Relaxed point defects in BiNbK2O6 (R3)

Each is one defect in a periodic cell, named by the atoms that it adds and removes. Nearby atoms may have rearranged, and its site needn't be the most stable one. Unless it was free, the lattice is the bulk crystal's, which may come from another functional.

K in place of one O atom (Bi6K13Nb6O35, charge +3), loosely relaxed in r2SCAN:
60
Lattice="-2.8054 -8.0984 5.9503 -8.4161 1.6197 5.9503 -8.4161 -1.6197 -5.9503" pbc="T T T"
O -10.354 -1.311 -4.242
Bi -8.648 -1.8 -3.25
O -9.617 -6.036 -1.695
O -8.662 -3.217 -1.69
O -12.327 -1.191 -1.671
K -11.234 -3.353 -0.492
K -5.765 -3.5 -0.382
K -5.668 -0.095 -0.074
K -2.802 -1.884 0.462
K -11.198 -6.511 0.559
K -13.93 -1.611 0.621
K -8.685 -1.56 0.583
O -7.979 -6.306 1.439
O -13.595 -6.665 1.749
O -15.816 -4.466 1.845
O -4.577 -4.459 1.825
O -12.768 -3.638 1.778
O -16.335 -1.836 1.773
O -10.9 -1.736 1.788
O -10.256 -4.386 1.858
O -7.204 -3.358 1.881
O -5.059 -1.741 1.906
O -7.321 0.333 1.902
O -9.945 -8.582 2.121
Nb -8.252 -7.787 2.544
Bi -14.025 -4.913 2.81
Bi -11.249 0.03 2.809
Bi -2.806 -4.933 2.858
Bi -8.486 -4.652 2.869
Nb -14.058 -8.114 3.14
Bi -5.605 -0.062 3.074
Nb -16.817 -3.333 3.239
Nb -5.569 -3.278 3.21
Nb -11.334 -3.176 3.217
O -6.875 -8.314 3.896
O -12.283 -8.523 4.039
O -8.881 -6.493 3.955
O -11.967 -1.521 4.108
O -3.211 -6.551 4.211
O -14.366 -6.53 4.195
O -6.81 -4.492 4.16
O -12.462 -4.388 4.214
O -15.227 -3.802 4.219
O -3.98 -3.775 4.229
O -9.686 -3.507 4.226
O -9.671 0.399 4.204
O -6.858 1.086 4.333
O -5.936 -1.715 4.352
K -16.786 -6.512 5.123
K -5.527 -6.46 5.402
K -11.276 -6.378 5.396
K -8.326 -1.581 5.474
K -13.933 -4.97 6.443
K -8.417 -4.778 6.456
O -15.635 -7.447 7.447
O -12.688 -6.897 7.718
O -10.691 -5.063 7.788
O -9.935 -2.01 7.802
O -7.26 -6.806 7.858
Nb -11.223 -6.556 9.148

K in place of one O atom (Bi6K13Nb6O35, charge -1), loosely relaxed in r2SCAN:
60
Lattice="-2.8054 -8.0984 5.9503 -8.4161 1.6197 5.9503 -8.4161 -1.6197 -5.9503" pbc="T T T"
O -10.186 -1.255 -4.123
Bi -8.313 -1.742 -2.785
O -9.513 -6.179 -1.787
O -12.464 -1.249 -1.729
O -8.529 -3.493 -1.563
O -9.85 -0.775 -1.525
O -6.933 -0.708 -1.327
K -11.038 -3.178 -0.604
K -5.684 -3.12 -0.514
K -11.062 -9.641 0.1
K -11.156 -6.263 0.448
K -2.872 -1.725 0.516
K -13.804 -1.7 0.6
K -8.533 -1.663 0.719
O -10.021 -4.379 1.685
O -12.71 -3.739 1.711
O -10.973 -1.804 1.66
O -7.35 0.431 1.697
O -4.475 -4.253 1.814
O -7.018 -3.513 1.774
O -16.265 -1.979 1.792
O -13.241 -6.746 1.89
O -15.701 -4.705 1.883
O -5.074 -1.635 1.869
O -8.866 -9.031 2.005
O -7.721 -6.614 1.99
Bi -8.327 -4.776 2.793
Bi -11.327 0.039 2.81
Bi -13.873 -5.007 2.879
Bi -2.779 -4.819 2.885
Bi -5.645 0.103 2.88
Nb -13.962 -8.258 3.136
Nb -16.667 -3.357 3.092
Nb -11.167 -3.188 3.066
Nb -5.562 -3.139 3.204
Nb -8.436 -7.936 3.518
O -9.435 -3.393 3.98
O -9.582 0.497 4.05
O -3.401 -6.481 4.055
O -12.192 -4.51 4.109
O -14.291 -6.59 4.222
O -9.09 -6.202 4.172
O -6.723 -4.379 4.194
O -15.01 -3.742 4.171
O -3.942 -3.554 4.232
O -11.656 -1.692 4.211
O -6.17 -1.549 4.193
O -6.89 -8.407 4.434
K -11.376 -6.685 5.271
K -16.533 -6.382 5.45
K -5.651 -6.345 5.541
K -8.432 -1.657 5.48
K -8.544 -4.861 6.407
K -13.807 -4.674 6.446
O -12.703 -6.853 7.49
O -10.841 -4.867 7.598
O -7.185 -6.696 7.801
O -9.914 -1.938 7.783
Nb -11.307 -6.442 8.741
O -9.618 -6.659 9.962

K in place of one O atom (Bi6K13Nb6O35, charge +2, atomic moments summing to 0.8 μB), loosely relaxed in r2SCAN:
60
Lattice="-2.8054 -8.0984 5.9503 -8.4161 1.6197 5.9503 -8.4161 -1.6197 -5.9503" pbc="T T T"
O -10.126 -1.216 -4.072
Bi -8.435 -1.775 -2.815
O -9.575 -6.186 -1.817
O -6.7 -0.962 -1.758
O -12.465 -1.212 -1.72
O -8.69 -3.436 -1.577
O -9.741 -0.681 -1.509
K -5.729 -3.271 -0.522
K -11.119 -3.163 -0.492
K -11.184 -6.267 0.428
K -13.851 -1.747 0.567
K -2.973 -1.692 0.578
K -8.39 -1.615 0.705
O -15.732 -4.557 1.831
O -10.172 -4.41 1.841
O -4.563 -4.237 1.79
O -12.708 -3.685 1.791
O -7.126 -3.623 1.78
O -10.809 -1.757 1.767
O -5.266 -1.643 1.776
O -13.289 -6.688 1.948
O -8.081 -6.682 1.889
O -16.257 -1.846 1.865
O -13.106 0.459 1.992
Bi -2.86 -4.788 2.833
Bi -11.182 -0.029 2.825
Bi -5.646 0.108 2.837
Bi -13.955 -4.951 2.885
Bi -8.421 -4.808 2.876
Nb -16.764 -3.376 3.141
Nb -13.998 -8.179 3.247
Nb -11.247 -3.228 3.201
Nb -5.641 -3.132 3.19
Nb -8.112 -7.986 3.445
O -9.404 0.329 3.91
O -3.366 -6.496 4.01
O -6.814 -4.302 4.224
O -15.173 -3.804 4.215
O -9.617 -3.591 4.183
O -4.004 -3.537 4.195
O -11.765 -1.558 4.172
O -6.192 -1.505 4.151
O -6.482 -8.324 4.308
O -14.356 -6.554 4.254
O -8.74 -6.37 4.319
O -12.385 -4.383 4.251
K -11.284 -6.544 5.22
K -16.606 -6.437 5.438
K -8.415 -1.757 5.498
K -5.615 -6.178 5.573
K -8.42 1.559 5.933
K -8.532 -4.891 6.526
K -14.022 -4.695 6.518
O -10.102 -7.484 7.518
O -10.969 -4.832 7.491
O -12.911 -6.799 7.571
O -7.086 -6.764 7.789
O -9.941 -1.91 7.774
Nb -11.261 -6.387 8.666
O -9.621 -6.624 9.896

Nb in place of one O atom (Bi6K12Nb7O35, charge +3), loosely relaxed in r2SCAN:
60
Lattice="-2.8054 -8.0984 5.9503 -8.4161 1.6197 5.9503 -8.4161 -1.6197 -5.9503" pbc="T T T"
O -5.387 -1.256 -3.576
Bi -7.99 -1.657 -3.22
O -8.764 -3.365 -1.989
O -12.467 -1.165 -1.607
O -9.691 -6.304 -1.459
O -7.046 -0.764 -1.438
O -3.989 -0.408 -1.188
K -11.125 -3.215 -0.643
K -5.64 -3.11 -0.465
K -2.737 -2.004 0.584
K -13.882 -1.801 0.593
K -8.555 -1.79 0.605
O -11.013 -8.459 0.696
K -11.519 -6.02 0.663
O -16.683 -1.4 0.665
O -9.969 -4.34 1.74
O -12.743 -3.763 1.723
O -11.029 -1.823 1.651
O -7.272 0.345 1.732
O -4.487 -4.317 1.819
O -7.042 -3.633 1.815
O -13.775 -6.622 1.915
O -4.983 -1.696 1.905
O -15.79 -4.319 2.016
O -7.739 -6.708 2.26
Bi -11.525 -0.059 2.828
Bi -5.583 -0.013 2.933
Bi -2.875 -4.925 2.956
Bi -14.008 -4.817 2.971
Bi -8.365 -4.834 2.963
Nb -11.206 -3.21 3.055
Nb -5.602 -3.195 3.159
Nb -14.209 -7.949 3.373
O -12.533 -8.747 3.547
Nb -16.923 -3.547 3.53
Nb -8.286 -7.98 3.837
O -3.522 -6.73 3.906
O -9.423 0.554 3.988
O -9.625 -3.599 4.133
O -12.343 -4.468 4.156
O -4.01 -3.681 4.247
O -11.696 -1.719 4.21
O -6.18 -1.548 4.195
O -6.796 -4.235 4.312
O -15.21 -3.735 4.418
O -14.417 -6.445 4.477
O -8.819 -6.245 4.525
K -11.326 -6.644 5.035
K -5.678 -6.227 5.545
K -8.337 -2.032 5.539
K -16.636 -6.345 5.951
K -13.945 -4.68 6.557
K -8.42 -4.807 6.66
O -12.8 -6.998 7.236
O -10.865 -4.896 7.549
O -7.161 -6.782 7.877
O -9.853 -2.132 7.962
Nb -11.434 -6.565 8.341
O -9.517 -6.633 10.194
Nb -11.067 -6.541 11.289

Nb in place of one O atom (Bi6K12Nb7O35, charge +5), loosely relaxed in r2SCAN:
60
Lattice="-2.8054 -8.0984 5.9503 -8.4161 1.6197 5.9503 -8.4161 -1.6197 -5.9503" pbc="T T T"
Bi -8.145 -1.637 -3.223
O -8.793 -3.371 -2.092
O -9.725 -0.692 -2.128
O -6.805 -0.838 -1.65
O -12.562 -1.096 -1.58
O -9.734 -6.312 -1.537
K -5.684 -3.216 -0.482
K -11.064 -3.128 -0.544
K -11.438 -6.094 0.619
K -13.777 -1.871 0.624
K -8.409 -1.698 0.551
O -16.314 -1.409 0.633
O -11.742 -8.669 0.7
K -2.856 -1.911 0.682
O -10.051 -4.34 1.849
O -4.561 -4.269 1.813
O -7.09 -3.641 1.802
O -5.158 -1.638 1.83
O -12.652 -3.766 1.853
O -10.736 -1.789 1.875
O -13.642 -6.634 2.013
O -15.769 -4.375 1.994
O -8.044 -6.723 2.085
O -13.23 0.364 2.182
Bi -2.938 -4.856 2.916
Bi -11.323 -0.125 2.917
Bi -5.635 0.073 2.896
Bi -14.009 -4.835 3.011
Bi -8.367 -4.821 2.96
Nb -5.639 -3.113 3.176
Nb -11.2 -3.31 3.26
Nb -14.181 -7.957 3.445
Nb -16.933 -3.572 3.462
Nb -8.103 -7.978 3.683
O -3.536 -6.67 3.872
O -9.469 0.429 4.05
O -4.011 -3.538 4.21
O -6.246 -1.463 4.159
O -12.421 -4.44 4.318
O -6.836 -4.164 4.301
O -9.705 -3.847 4.32
O -11.706 -1.671 4.274
O -15.27 -3.772 4.408
O -6.447 -8.492 4.464
O -14.413 -6.447 4.517
O -8.511 -6.346 4.544
K -11.166 -6.607 5.043
K -8.389 -2.053 5.518
K -5.704 -6.133 5.585
K -16.677 -6.484 5.784
K -14.048 -4.712 6.616
K -8.473 -4.837 6.693
O -11.027 -4.857 7.417
O -12.986 -7.013 7.528
O -10.087 -7.586 7.565
O -7.092 -6.771 7.891
O -9.856 -2.158 7.879
Nb -11.376 -6.428 8.364
O -9.765 -6.527 9.945
Nb -11.204 -6.642 11.292

Nb in place of one O atom (Bi6K12Nb7O35, charge +7), loosely relaxed in r2SCAN:
60
Lattice="-2.8054 -8.0984 5.9503 -8.4161 1.6197 5.9503 -8.4161 -1.6197 -5.9503" pbc="T T T"
Bi -8.435 -1.646 -3.28
O -6.863 -1.01 -2.162
O -8.82 -3.264 -2.102
O -9.7 -0.58 -2.065
O -9.694 -6.259 -1.554
O -12.512 -1.106 -1.615
K -5.682 -3.24 -0.468
K -11.073 -3.125 -0.482
K -8.334 -1.675 0.541
K -11.446 -6.113 0.634
K -2.924 -1.868 0.582
K -13.786 -1.832 0.587
O -11.811 -8.683 0.961
O -16.324 -1.257 0.988
O -12.649 -3.716 1.823
O -7.096 -3.642 1.829
O -5.168 -1.74 1.826
O -10.081 -4.361 1.856
O -4.632 -4.411 1.931
O -10.608 -1.809 1.897
O -13.076 0.401 1.949
O -7.97 -6.677 1.962
O -13.7 -6.614 1.951
O -15.844 -4.41 1.97
Bi -14.019 -4.793 2.933
Bi -8.395 -4.828 2.942
Bi -11.298 -0.155 2.862
Bi -5.545 -0.03 2.885
Bi -2.921 -4.773 2.982
Nb -5.681 -3.162 3.245
Nb -11.208 -3.321 3.277
Nb -8.097 -7.998 3.407
Nb -14.211 -7.9 3.401
Nb -16.936 -3.519 3.394
O -3.362 -6.704 4.163
O -11.738 -1.665 4.236
O -6.249 -1.484 4.185
O -6.476 -8.472 4.296
O -12.442 -4.473 4.277
O -6.885 -4.218 4.33
O -9.716 -3.864 4.337
O -15.262 -3.68 4.311
O -4.03 -3.533 4.277
O -9.424 0.369 4.254
O -8.597 -6.47 4.408
O -14.506 -6.401 4.437
K -11.163 -6.575 5.119
Nb -8.395 1.456 5.378
K -5.731 -6.208 5.559
K -8.429 -2 5.56
K -16.704 -6.445 5.702
K -8.441 -4.899 6.609
K -14.034 -4.767 6.552
O -10.907 -4.817 7.622
O -10.033 -7.555 7.65
O -12.869 -6.951 7.663
O -7.084 -6.81 7.861
O -9.921 -2.008 7.893
Nb -11.275 -6.413 8.501
O -9.718 -6.677 10.135

Nb in place of one O atom (Bi6K12Nb7O35, charge +4, atomic moments summing to 0.9 μB), loosely relaxed in r2SCAN:
60
Lattice="-2.8054 -8.0984 5.9503 -8.4161 1.6197 5.9503 -8.4161 -1.6197 -5.9503" pbc="T T T"
Bi -7.992 -1.68 -3.239
O -9.708 -0.689 -2.437
O -8.762 -3.372 -2.025
O -12.485 -1.155 -1.628
O -9.702 -6.304 -1.488
O -6.939 -0.788 -1.495
O -3.838 -0.39 -1.309
K -11.112 -3.178 -0.61
K -5.671 -3.159 -0.466
K -2.764 -1.989 0.627
K -13.904 -1.834 0.588
K -8.506 -1.797 0.588
O -10.91 -8.444 0.695
K -11.48 -6.007 0.661
O -16.784 -1.372 0.686
O -10.919 -1.796 1.745
O -7.325 0.374 1.718
O -9.987 -4.276 1.78
O -4.5 -4.298 1.824
O -12.708 -3.735 1.787
O -7.05 -3.642 1.811
O -13.745 -6.618 1.913
O -5.051 -1.68 1.861
O -15.761 -4.289 1.981
O -7.869 -6.708 2.191
O -13.584 0.346 2.315
Bi -11.474 -0.089 2.876
Bi -5.608 0.009 2.905
Bi -2.893 -4.913 2.958
Bi -14.006 -4.829 2.971
Bi -8.361 -4.82 2.964
Nb -11.209 -3.252 3.168
Nb -5.606 -3.17 3.167
Nb -14.195 -7.968 3.354
Nb -16.927 -3.558 3.49
Nb -8.216 -7.963 3.794
O -3.542 -6.725 3.929
O -9.477 0.538 4.004
O -12.356 -4.499 4.21
O -9.659 -3.692 4.225
O -4.01 -3.64 4.245
O -6.184 -1.524 4.182
O -6.808 -4.212 4.306
O -11.722 -1.712 4.253
O -15.234 -3.78 4.409
O -14.369 -6.475 4.47
O -8.716 -6.274 4.547
K -11.285 -6.683 5.074
K -8.357 -1.997 5.507
K -5.7 -6.176 5.558
K -16.615 -6.383 5.876
K -13.981 -4.675 6.572
K -8.48 -4.768 6.676
O -12.934 -7.002 7.333
O -10.949 -4.909 7.546
O -7.179 -6.749 7.868
O -9.847 -2.183 7.922
Nb -11.476 -6.557 8.366
O -9.595 -6.658 10.152
Nb -11.102 -6.515 11.301

Nb in place of one O atom (Bi6K12Nb7O35, charge +6, atomic moments summing to 0.9 μB), loosely relaxed in r2SCAN:
60
Lattice="-2.8054 -8.0984 5.9503 -8.4161 1.6197 5.9503 -8.4161 -1.6197 -5.9503" pbc="T T T"
Bi -8.297 -1.607 -3.251
O -8.803 -3.325 -2.132
O -9.759 -0.671 -2.061
O -6.864 -0.892 -1.838
O -12.579 -1.088 -1.584
O -9.696 -6.28 -1.542
K -5.679 -3.21 -0.484
K -11.066 -3.11 -0.54
K -11.438 -6.073 0.616
K -13.789 -1.879 0.615
K -2.866 -1.924 0.646
K -8.385 -1.712 0.558
O -11.71 -8.649 0.802
O -16.344 -1.358 0.777
O -10.037 -4.336 1.842
O -12.634 -3.762 1.834
O -7.071 -3.648 1.806
O -5.156 -1.672 1.817
O -4.559 -4.301 1.852
O -10.7 -1.792 1.87
O -7.985 -6.707 2.048
O -13.637 -6.645 2.01
O -15.779 -4.402 1.974
O -13.204 0.359 2.102
Bi -8.358 -4.819 2.95
Bi -11.334 -0.143 2.895
Bi -5.607 0.032 2.879
Bi -13.997 -4.827 2.979
Bi -2.918 -4.828 2.957
Nb -5.643 -3.13 3.198
Nb -11.194 -3.315 3.256
Nb -16.922 -3.552 3.412
Nb -14.217 -7.929 3.451
Nb -8.101 -7.987 3.576
O -3.455 -6.677 3.995
O -9.455 0.412 4.133
O -4.01 -3.531 4.236
O -6.256 -1.473 4.154
O -12.41 -4.458 4.298
O -6.835 -4.199 4.308
O -9.694 -3.849 4.315
O -15.249 -3.717 4.347
O -11.714 -1.675 4.259
O -6.467 -8.489 4.404
O -14.46 -6.415 4.5
O -8.549 -6.4 4.494
K -11.175 -6.612 5.082
Nb -8.39 1.431 5.358
K -8.398 -2.027 5.532
K -5.711 -6.174 5.598
K -16.692 -6.46 5.767
K -14.035 -4.704 6.589
K -8.487 -4.852 6.656
O -11.012 -4.848 7.498
O -10.089 -7.578 7.601
O -12.974 -6.981 7.589
O -7.108 -6.761 7.89
O -9.862 -2.139 7.868
Nb -11.364 -6.428 8.422
O -9.749 -6.593 10.023

Nb in place of one K atom (Bi6K11Nb7O36, charge +4), loosely relaxed in r2SCAN:
60
Lattice="-2.8054 -8.0984 5.9503 -8.4161 1.6197 5.9503 -8.4161 -1.6197 -5.9503" pbc="T T T"
O -10.14 -1.13 -3.907
Bi -8.406 -1.597 -2.871
O -12.509 -1.282 -1.76
O -9.586 -6.055 -1.704
O -6.89 -1.044 -1.41
O -8.648 -3.162 -1.34
O -9.636 -0.628 -1.349
K -5.369 -3.179 -0.61
K -11.28 -3.292 -0.509
K -11.27 -6.679 0.542
K -14.18 -1.703 0.514
Nb -8.402 -1.654 0.488
K -2.603 -1.46 0.47
O -7.624 -3.138 1.374
O -10.05 -1.537 1.377
O -7.479 -0.248 1.36
O -10.343 -4.549 1.726
O -4.468 -4.341 1.714
O -4.898 -1.8 1.745
O -7.936 -6.659 1.773
O -12.782 -3.632 1.771
O -13.047 0.381 1.783
O -13.521 -6.688 1.94
O -15.881 -4.427 1.943
O -9.922 -8.512 1.974
O -16.406 -1.713 2.026
Bi -8.512 -4.862 2.64
Bi -11.197 0.088 2.645
Bi -5.598 -0.079 2.667
Bi -2.725 -4.801 2.797
Bi -14.084 -4.935 2.868
Nb -11.31 -3.417 3.14
Nb -5.439 -3.227 3.126
Nb -8.413 -8.059 3.279
Nb -14.07 -8.171 3.382
Nb -16.78 -3.197 3.355
O -6.755 -4.501 3.703
O -11.652 -1.623 3.736
O -9.556 -3.611 3.997
O -6.179 -1.65 3.989
O -9.589 0.391 4.018
O -6.747 -8.51 4.129
O -8.848 -6.405 4.145
O -3.359 -6.422 4.179
O -12.382 -4.467 4.247
O -3.99 -3.655 4.226
O -15.098 -3.622 4.222
O -14.485 -6.53 4.304
K -11.193 -6.44 5.419
K -8.468 -1.621 5.419
K -16.89 -6.596 5.464
K -5.729 -6.372 5.471
K -14.065 -4.763 6.438
K -8.408 -4.788 6.392
O -12.763 -6.627 7.666
O -10.717 -4.971 7.704
O -7.157 -6.729 7.809
O -9.916 -1.783 7.864
Nb -11.348 -6.32 9.102
O -9.637 -6.9 9.73

Bi in place of one O atom (Bi7K12Nb6O35, charge +1), loosely relaxed in r2SCAN:
60
Lattice="-2.8054 -8.0984 5.9503 -8.4161 1.6197 5.9503 -8.4161 -1.6197 -5.9503" pbc="T T T"
Bi -8.146 -1.567 -2.872
O -12.273 -1.372 -1.875
O -9.525 -6.006 -1.816
O -8.476 -3.325 -1.796
O -9.719 -0.669 -1.753
O -6.77 -0.824 -1.298
K -10.93 -3.243 -0.627
K -5.749 -3.285 -0.497
K -11.221 -6.268 0.498
K -13.689 -1.715 0.485
K -2.99 -1.67 0.551
K -8.52 -1.633 0.701
O -12.789 -9.219 1.524
O -16.403 -1.804 1.488
O -10.13 -4.401 1.719
O -12.813 -3.743 1.736
O -11.04 -1.841 1.681
O -13.402 -6.655 1.784
O -15.784 -4.542 1.762
O -7.124 -3.601 1.784
O -5.207 -1.73 1.842
O -7.29 0.469 1.76
O -4.591 -4.445 1.937
O -7.944 -6.68 1.999
O -13.573 0.422 2.236
Bi -8.455 -4.819 2.838
Nb -13.932 -8.231 2.947
Bi -14.018 -4.978 2.874
Nb -16.768 -3.248 2.899
Bi -11.402 -0.063 2.882
Bi -5.577 0.025 2.915
Bi -2.823 -4.756 2.971
Nb -11.299 -3.244 3.084
Nb -5.671 -3.182 3.21
Nb -8.247 -7.965 3.663
O -14.458 -6.683 4.081
O -12.377 -4.55 4.146
O -15.217 -3.77 4.128
O -9.639 -3.572 4.069
O -3.227 -6.51 4.238
O -6.89 -4.262 4.248
O -6.179 -1.549 4.216
O -8.96 -6.256 4.312
O -4.032 -3.564 4.28
O -11.732 -1.761 4.271
O -9.357 0.613 4.364
O -6.672 -8.24 4.535
K -11.328 -6.633 5.287
K -16.586 -6.241 5.449
K -5.624 -6.11 5.442
K -8.471 -1.856 5.403
Bi -19.521 -8.113 5.879
K -8.5 -4.914 6.489
K -13.95 -4.775 6.48
O -12.67 -6.851 7.641
O -7.136 -6.865 7.689
O -10.773 -4.826 7.735
O -10.045 -1.86 7.766
Nb -11.227 -6.42 8.732
O -9.517 -6.715 10.101

Bi in place of one O atom (Bi7K12Nb6O35, charge +3), loosely relaxed in r2SCAN:
60
Lattice="-2.8054 -8.0984 5.9503 -8.4161 1.6197 5.9503 -8.4161 -1.6197 -5.9503" pbc="T T T"
Bi -8.183 -1.577 -2.962
O -9.537 -6.094 -1.901
O -8.541 -3.321 -1.859
O -12.324 -1.277 -1.828
O -9.682 -0.645 -1.764
O -6.601 -0.905 -1.47
K -5.76 -3.371 -0.5
K -10.958 -3.137 -0.528
K -11.143 -6.258 0.474
K -13.774 -1.742 0.52
K -8.333 -1.642 0.624
K -3.081 -1.647 0.652
O -16.481 -1.791 1.443
O -12.806 -9.183 1.53
O -15.729 -4.458 1.699
O -13.346 -6.599 1.822
O -10.181 -4.364 1.845
O -7.154 -3.698 1.795
O -12.714 -3.649 1.839
O -5.357 -1.715 1.807
O -4.659 -4.435 1.939
O -10.669 -1.746 1.928
O -8.232 -6.754 1.961
O -13.113 0.393 2.127
Bi -14.025 -4.926 2.871
Bi -8.467 -4.85 2.907
Bi -2.88 -4.745 2.932
Nb -16.809 -3.259 2.866
Bi -5.595 0.049 2.906
Nb -13.938 -8.186 2.991
Bi -11.224 -0.075 2.978
Nb -5.694 -3.155 3.224
Nb -11.291 -3.292 3.255
Nb -8.1 -8.008 3.588
O -14.454 -6.634 4.081
O -15.27 -3.768 4.106
O -3.277 -6.557 4.173
O -6.178 -1.501 4.22
O -9.396 0.435 4.222
O -12.476 -4.436 4.288
O -6.941 -4.159 4.293
O -9.756 -3.828 4.284
O -4.033 -3.512 4.254
O -11.747 -1.623 4.293
O -6.398 -8.323 4.371
O -8.591 -6.358 4.437
K -11.225 -6.559 5.195
K -16.621 -6.351 5.406
K -8.47 -1.934 5.366
K -5.684 -6.05 5.474
Bi -8.458 1.532 5.804
K -14.099 -4.798 6.515
K -8.515 -4.895 6.6
O -10.098 -7.53 7.627
O -10.933 -4.831 7.612
O -12.893 -6.859 7.747
O -7.114 -6.876 7.693
O -10.068 -1.901 7.709
Nb -11.237 -6.386 8.644
O -9.648 -6.706 10.03

Bi in place of one O atom (Bi7K12Nb6O35, charge +5), loosely relaxed in r2SCAN:
60
Lattice="-2.8054 -8.0984 5.9503 -8.4161 1.6197 5.9503 -8.4161 -1.6197 -5.9503" pbc="T T T"
O -9.83 -1.195 -4.283
Bi -8.293 -1.714 -2.836
O -9.488 -6.097 -1.717
O -12.302 -1.172 -1.743
O -9.623 -0.589 -1.733
O -8.607 -3.356 -1.621
O -6.747 -1.022 -1.633
K -11.057 -3.185 -0.516
K -5.674 -3.232 -0.445
K -11.111 -6.288 0.583
K -13.691 -1.67 0.589
K -2.941 -1.71 0.683
K -8.425 -1.614 0.658
O -13.428 -6.665 1.744
O -9.771 -8.628 1.772
O -8.006 -6.578 1.773
O -15.752 -4.5 1.829
O -10.127 -4.289 1.799
O -12.669 -3.663 1.794
O -7.044 -3.5 1.826
O -16.243 -1.674 1.783
O -10.941 -1.658 1.801
O -4.51 -4.347 1.941
O -5.15 -1.729 1.909
Bi -13.955 -4.933 2.806
Bi -8.375 -4.716 2.8
Bi -2.778 -4.731 2.987
Bi -5.517 0.007 2.955
Nb -13.944 -8.129 3.052
Bi -10.947 -0.112 3.111
Nb -8.509 -7.865 3.2
Nb -16.725 -3.327 3.182
Nb -11.232 -3.287 3.245
Nb -5.589 -3.186 3.312
O -6.776 -8.496 3.727
O -14.332 -6.576 4.128
O -8.956 -6.366 4.204
O -12.333 -4.491 4.208
O -6.811 -4.419 4.214
O -15.098 -3.759 4.183
O -9.562 -3.577 4.158
O -3.117 -6.553 4.267
O -3.964 -3.61 4.346
O -6.06 -1.562 4.307
O -9.364 0.489 4.326
O -11.622 -1.632 4.351
K -11.329 -6.584 5.341
K -5.69 -6.411 5.382
K -16.531 -6.337 5.384
K -8.355 -1.848 5.576
Bi -19.458 -8.075 5.915
K -8.412 -4.948 6.483
K -13.921 -4.713 6.521
O -10.035 -7.575 7.709
O -7.036 -6.916 7.717
O -10.781 -4.819 7.692
O -12.782 -6.839 7.81
O -9.91 -1.871 7.861
Nb -11.108 -6.365 8.716
O -9.553 -6.753 10.092

Bi in place of one O atom (Bi7K12Nb6O35, charge +7), loosely relaxed in r2SCAN:
60
Lattice="-2.8054 -8.0984 5.9503 -8.4161 1.6197 5.9503 -8.4161 -1.6197 -5.9503" pbc="T T T"
Bi -8.292 -1.671 -2.953
O -9.536 -6.117 -1.764
O -8.731 -3.299 -1.82
O -6.644 -1.155 -1.837
O -12.277 -1.051 -1.652
K -11.078 -3.185 -0.47
K -5.663 -3.306 -0.407
Bi -16.659 -0.009 0.009
K -11.154 -6.281 0.59
K -2.993 -1.614 0.64
K -8.313 -1.522 0.606
K -13.625 -1.586 0.651
O -12.551 -9.259 1.437
O -16.268 -1.546 1.487
O -9.826 -8.653 1.574
O -13.518 -6.593 1.712
O -8.095 -6.556 1.702
O -15.807 -4.445 1.789
O -12.667 -3.601 1.821
O -10.173 -4.305 1.852
O -7.096 -3.48 1.873
O -10.767 -1.717 1.867
O -4.63 -4.47 1.98
O -5.151 -1.794 1.952
Bi -14.006 -4.834 2.776
Bi -8.415 -4.731 2.823
Bi -2.822 -4.668 2.918
Nb -13.953 -7.999 3.034
Nb -8.45 -7.871 3.106
Nb -16.821 -3.354 3.14
Bi -10.897 -0.152 3.131
Bi -5.387 -0.082 3.052
Nb -11.25 -3.302 3.314
Nb -5.63 -3.225 3.348
O -6.694 -8.441 3.575
O -12.337 -8.515 4.038
O -14.442 -6.493 4.078
O -15.192 -3.688 4.143
O -8.848 -6.483 4.228
O -12.44 -4.47 4.231
O -6.879 -4.395 4.262
O -9.66 -3.776 4.277
O -3.965 -3.649 4.342
O -11.612 -1.623 4.387
O -5.981 -1.591 4.4
O -9.353 0.493 4.429
O -3.063 -6.65 4.466
K -5.707 -6.424 5.34
K -11.233 -6.456 5.39
K -16.591 -6.316 5.354
K -8.381 -1.909 5.5
K -13.983 -4.83 6.513
K -8.363 -5.014 6.552
O -6.939 -7.039 7.731
O -9.969 -1.83 7.787
O -9.876 -7.53 7.905
O -12.646 -6.91 7.864
O -10.72 -4.829 7.863
Nb -11.065 -6.395 8.856
O -9.619 -6.865 10.385

Bi in place of one O atom (Bi7K12Nb6O35, charge +2, atomic moments summing to 0.9 μB), loosely relaxed in r2SCAN:
60
Lattice="-2.8054 -8.0984 5.9503 -8.4161 1.6197 5.9503 -8.4161 -1.6197 -5.9503" pbc="T T T"
Bi -8.152 -1.592 -2.903
O -12.302 -1.332 -1.862
O -9.531 -6.039 -1.838
O -8.486 -3.338 -1.801
O -9.707 -0.697 -1.754
O -6.685 -0.862 -1.371
K -10.957 -3.208 -0.606
K -5.763 -3.315 -0.489
K -11.154 -6.263 0.499
K -13.705 -1.72 0.495
K -3.015 -1.674 0.573
K -8.473 -1.649 0.672
O -12.79 -9.217 1.529
O -16.424 -1.812 1.495
O -13.35 -6.641 1.81
O -15.765 -4.541 1.752
O -10.153 -4.339 1.754
O -12.773 -3.707 1.78
O -7.134 -3.618 1.792
O -10.941 -1.779 1.754
O -5.246 -1.723 1.825
O -4.606 -4.418 1.927
O -8.071 -6.69 1.954
O -13.382 0.427 2.174
Bi -8.466 -4.815 2.849
Bi -14.011 -4.968 2.872
Nb -16.774 -3.269 2.904
Bi -11.347 -0.057 2.915
Bi -5.583 0.033 2.894
Nb -13.929 -8.22 2.97
Bi -2.843 -4.754 2.956
Nb -11.297 -3.258 3.161
Nb -5.676 -3.173 3.223
Nb -8.197 -7.963 3.619
O -14.416 -6.672 4.098
O -15.219 -3.782 4.125
O -9.672 -3.627 4.142
O -3.228 -6.532 4.223
O -12.397 -4.503 4.205
O -6.168 -1.535 4.212
O -8.888 -6.289 4.332
O -6.905 -4.253 4.251
O -4.038 -3.57 4.284
O -11.749 -1.691 4.284
O -9.392 0.562 4.332
O -6.56 -8.238 4.44
K -11.337 -6.632 5.266
K -16.586 -6.295 5.415
K -8.444 -1.878 5.408
K -5.626 -6.075 5.469
Bi -8.359 1.582 5.868
K -8.535 -4.908 6.512
K -14.005 -4.768 6.499
O -10.116 -7.596 7.675
O -12.792 -6.862 7.702
O -7.128 -6.845 7.693
O -10.863 -4.843 7.689
O -10.042 -1.89 7.745
Nb -11.236 -6.416 8.712
O -9.576 -6.723 10.059
